Relaxed point defects in CsSbSe2 (P21/c)

Each is one defect in a periodic cell, named by the atoms that it adds and removes. Nearby atoms may have rearranged, and its site needn't be the most stable one. Unless it was free, the lattice is the bulk crystal's, which may come from another functional.

Sn in place of one Sb atom (Cs16Sb15Se32Sn, charge -1), relaxed in r2SCAN:
64
Lattice="-4.9456 0 10.5515 -9.9893 0 -10.5362 0 -15.5274 0" pbc="T T T"
Se -9.654 -9.401 -7.966
Se -8.929 -2.827 -7.853
Sb -7.365 -8.776 -6.955
Sn -11.45 -7.591 -6.957
Se -10.401 -14.146 -6.712
Se -9.75 -5.715 -5.972
Cs -6.781 -13.803 -5.89
Cs -6.273 -4.538 -5.691
Cs -11.197 -10.992 -4.917
Cs -10.656 -1.775 -4.65
Se -7.679 -9.719 -4.499
Se -7.047 -1.399 -3.828
Sb -10.108 -6.739 -3.617
Sb -6.077 -7.905 -3.483
Se -12.101 -13.888 -2.707
Se -4.623 -13.905 -2.74
Se -8.526 -12.682 -2.701
Se -3.957 -4.902 -2.623
Se -7.807 -6.189 -2.47
Se -11.432 -4.92 -2.513
Sb -13.856 -0.133 -1.811
Sb -6.389 -0.116 -1.816
Sb -9.8 -14.573 -1.692
Sb -2.32 -14.568 -1.697
Se -5.366 -9.193 -1.485
Se -12.891 -9.178 -1.419
Se -12.254 -1.924 -0.737
Se -4.81 -1.932 -0.74
Cs -9.262 -9.402 -0.624
Cs -1.786 -9.344 -0.502
Cs -8.765 -3.295 -0.392
Cs -1.345 -3.329 -0.345
Cs -6.254 -12.278 0.384
Cs -13.643 -12.224 0.48
Cs -5.661 -6.092 0.616
Se -10.123 -13.597 0.737
Se -2.677 -13.612 0.732
Cs -13.259 -6.132 0.711
Se -9.578 -6.361 1.494
Se -2.154 -6.291 1.51
Sb -5.147 -0.957 1.685
Sb -12.602 -0.942 1.68
Sb -8.542 -15.405 1.816
Sb -1.08 -15.414 1.806
Se -3.58 -10.764 2.523
Se -7.094 -9.357 2.525
Se -10.946 -10.637 2.624
Se -6.418 -2.85 2.697
Se -10.309 -1.612 2.737
Se -2.853 -1.607 2.747
Sb -4.691 -8.765 3.521
Sb -8.851 -7.659 3.482
Se -7.885 -14.134 3.838
Se -7.238 -5.829 4.509
Cs -4.267 -13.841 4.669
Cs -3.715 -4.556 4.791
Cs -8.595 -10.979 5.72
Cs -8.124 -1.727 5.905
Se -5.037 -9.685 5.973
Se -4.507 -1.413 6.704
Sb -7.596 -6.785 6.937
Sb -3.502 -7.86 7.105
Se -5.984 -12.667 7.875
Se -5.309 -6.122 7.994

Sn in place of one Sb atom (Cs16Sb15Se32Sn, charge +1), loosely relaxed in r2SCAN:
64
Lattice="-4.9456 0 10.5515 -9.9893 0 -10.5362 0 -15.5274 0" pbc="T T T"
Se -9.556 -9.233 -8.13
Se -8.947 -2.952 -7.819
Sb -11.427 -7.698 -7.069
Se -10.299 -14.16 -6.901
Sb -7.319 -8.731 -6.84
Cs -6.736 -13.868 -5.885
Se -9.841 -5.96 -5.892
Cs -6.315 -4.56 -5.619
Cs -11.063 -11.209 -5.171
Cs -10.655 -1.541 -4.695
Se -7.747 -9.806 -4.482
Se -7.055 -1.451 -3.84
Sn -10.396 -6.323 -3.402
Sb -6.356 -7.902 -3.341
Se -11.767 -8.483 -2.836
Se -4.661 -13.893 -2.738
Se -12.096 -13.811 -2.695
Se -8.485 -12.751 -2.664
Se -11.763 -4.459 -2.583
Se -3.929 -4.97 -2.542
Se -8.212 -6.499 -2.071
Sb -2.315 -14.549 -1.789
Sb -6.395 -0.158 -1.834
Sb -13.873 -15.52 -1.727
Sb -9.837 -14.588 -1.643
Se -5.541 -9.139 -1.362
Se -4.747 -1.937 -0.774
Se -12.295 -1.778 -0.637
Cs -2.057 -9.76 -0.482
Cs -1.153 -3.315 -0.514
Cs -8.817 -3.216 -0.468
Cs -9.191 -9.709 -0.444
Cs -6.233 -12.412 0.429
Cs -13.643 -12.317 0.546
Se -2.647 -13.64 0.65
Cs -12.954 -6.001 0.677
Cs -5.652 -5.923 0.67
Se -10.163 -13.635 0.781
Se -2.105 -6.355 1.51
Sb -5.143 -0.932 1.611
Sb -1.06 -15.455 1.665
Se -9.38 -6.344 1.696
Sb -8.545 -15.463 1.84
Sb -12.617 -0.989 1.841
Se -3.609 -10.904 2.506
Se -6.481 -2.778 2.641
Se -11.014 -10.615 2.677
Se -7.218 -9.626 2.717
Se -10.275 -1.737 2.728
Se -2.844 -1.566 2.683
Sb -4.81 -8.938 3.426
Sb -8.753 -7.688 3.669
Se -7.891 -14.145 3.832
Cs -4.281 -13.909 4.662
Cs -3.771 -4.178 4.714
Se -6.918 -6.103 4.757
Cs -8.694 -11.04 5.808
Cs -8.17 -1.696 5.9
Se -4.908 -9.715 5.98
Sb -3.867 -7.45 6.527
Se -4.571 -1.355 6.854
Sb -7.696 -6.958 7.136
Se -5.973 -12.613 7.82
Se -5.385 -6.752 8.475

Sn in place of one Sb atom (Cs16Sb15Se32Sn, atomic moments summing to 0.6 μB), relaxed in r2SCAN:
64
Lattice="-4.9456 0 10.5515 -9.9893 0 -10.5362 0 -15.5274 0" pbc="T T T"
Se -9.69 -9.445 -7.856
Se -8.943 -2.862 -7.847
Sn -11.321 -7.483 -7.194
Sb -7.36 -8.724 -6.913
Se -10.388 -14.127 -6.733
Se -9.822 -5.72 -5.957
Cs -6.775 -13.833 -5.892
Cs -6.263 -4.514 -5.683
Cs -11.191 -11.038 -4.815
Cs -10.667 -1.715 -4.649
Se -7.631 -9.705 -4.49
Se -7.056 -1.409 -3.831
Sb -10.113 -6.818 -3.59
Sb -6.047 -7.884 -3.441
Se -12.103 -13.92 -2.716
Se -4.628 -13.909 -2.733
Se -8.526 -12.677 -2.688
Se -3.927 -4.931 -2.585
Se -7.83 -6.147 -2.523
Se -11.468 -5.007 -2.53
Sb -13.853 -0.149 -1.798
Sb -6.389 -0.134 -1.816
Sb -9.799 -14.566 -1.675
Sb -2.329 -14.572 -1.69
Se -5.388 -9.162 -1.428
Se -12.88 -9.146 -1.395
Se -12.264 -1.965 -0.74
Se -4.811 -1.95 -0.746
Cs -9.258 -9.453 -0.587
Cs -1.786 -9.448 -0.586
Cs -8.773 -3.268 -0.394
Cs -1.296 -3.226 -0.435
Cs -13.676 -12.28 0.446
Cs -6.21 -12.286 0.408
Cs -13.153 -6.052 0.648
Cs -5.705 -6.07 0.626
Se -10.145 -13.588 0.75
Se -2.675 -13.597 0.732
Se -2.142 -6.291 1.332
Se -9.551 -6.362 1.477
Sb -12.61 -0.981 1.681
Sb -5.15 -0.963 1.673
Sb -8.556 -15.397 1.817
Sb -1.086 -15.405 1.796
Se -3.547 -10.717 2.575
Se -11.023 -10.594 2.598
Se -7.082 -9.343 2.566
Se -6.428 -2.847 2.692
Se -10.311 -1.62 2.742
Se -2.852 -1.604 2.736
Sb -8.851 -7.621 3.491
Sb -4.724 -8.789 3.61
Se -7.878 -14.124 3.829
Se -7.248 -5.809 4.524
Cs -4.263 -13.866 4.662
Cs -3.754 -4.5 4.821
Cs -8.613 -11.015 5.706
Cs -8.142 -1.7 5.899
Se -5.081 -9.713 6.044
Se -4.529 -1.423 6.722
Sb -7.574 -6.799 6.944
Sb -3.495 -7.88 7.101
Se -5.984 -12.686 7.863
Se -5.269 -6.121 7.964
